Relaxed structures: ZrZn2Ga

In ZrZn2Ga, every Zn atom was replaced by Al, Cu or In. Each began in the structure of ZrZn2Ga, and the atoms and the lattice relaxed within its symmetry.

ZrZn2Ga (P4/mmm), relaxed in r2SCAN (our DFT code):
{"group": "P4/mmm", "cell": {"a": 3.987, "c": 4.126}, "sites": [["Ga", "1c", 0.5, 0.5, 0], ["Zn", "2e", 0, 0.5, 0.5], ["Zr", "1a", 0, 0, 0]]}

ZrZn2Ga (P4/mmm), relaxed in optB86b-vdW (VASP):
{"group": "P4/mmm", "cell": {"a": 3.99, "c": 4.13}, "sites": [["Ga", "1c", 0.5, 0.5, 0], ["Zn", "2e", 0, 0.5, 0.5], ["Zr", "1a", 0, 0, 0]]}

ZrAl2Ga (P4/mmm), relaxed in optB86b-vdW (VASP):
{"group": "P4/mmm", "cell": {"a": 4.078, "c": 4.101}, "sites": [["Al", "2e", 0, 0.5, 0.5], ["Ga", "1c", 0.5, 0.5, 0], ["Zr", "1a", 0, 0, 0]]}

ZrCu2Ga (P4/mmm), unstable to distortion according to a learned potential, relaxed in PBEsol (our DFT code):
{"group": "P4/mmm", "cell": {"a": 3.989, "c": 3.798}, "sites": [["Cu", "2e", 0, 0.5, 0.5], ["Ga", "1c", 0.5, 0.5, 0], ["Zr", "1a", 0, 0, 0]]}

ZrCu2Ga (P4/mmm), unstable to distortion according to a learned potential, relaxed in optB86b-vdW (VASP):
{"group": "P4/mmm", "cell": {"a": 4.007, "c": 3.857}, "sites": [["Cu", "2e", 0, 0.5, 0.5], ["Ga", "1c", 0.5, 0.5, 0], ["Zr", "1a", 0, 0, 0]]}

ZrIn2Ga (P4/mmm), relaxed in optB86b-vdW (VASP):
{"group": "P4/mmm", "cell": {"a": 4.195, "c": 4.69}, "sites": [["Ga", "1c", 0.5, 0.5, 0], ["In", "2e", 0, 0.5, 0.5], ["Zr", "1a", 0, 0, 0]]}

ZrAl2Ga (P4/mmm), held on the lattice of ZrZn2Ga, relaxed in r2SCAN (our DFT code):
{"group": "P4/mmm", "cell": {"a": 3.987, "c": 4.126}, "sites": [["Al", "2e", 0, 0.5, 0.5], ["Ga", "1c", 0.5, 0.5, 0], ["Zr", "1a", 0, 0, 0]]}

ZrAl2Ga (P4/mmm), held on the lattice of ZrZn2Ga, relaxed in PBEsol (our DFT code):
{"group": "P4/mmm", "cell": {"a": 3.961, "c": 4.09}, "sites": [["Al", "2e", 0, 0.5, 0.5], ["Ga", "1c", 0.5, 0.5, 0], ["Zr", "1a", 0, 0, 0]]}

ZrAl2Ga (P4/mmm), held on the lattice of ZrZn2Ga, relaxed in optB86b-vdW (VASP):
{"group": "P4/mmm", "cell": {"a": 3.99, "c": 4.13}, "sites": [["Al", "2e", 0, 0.5, 0.5], ["Ga", "1c", 0.5, 0.5, 0], ["Zr", "1a", 0, 0, 0]]}
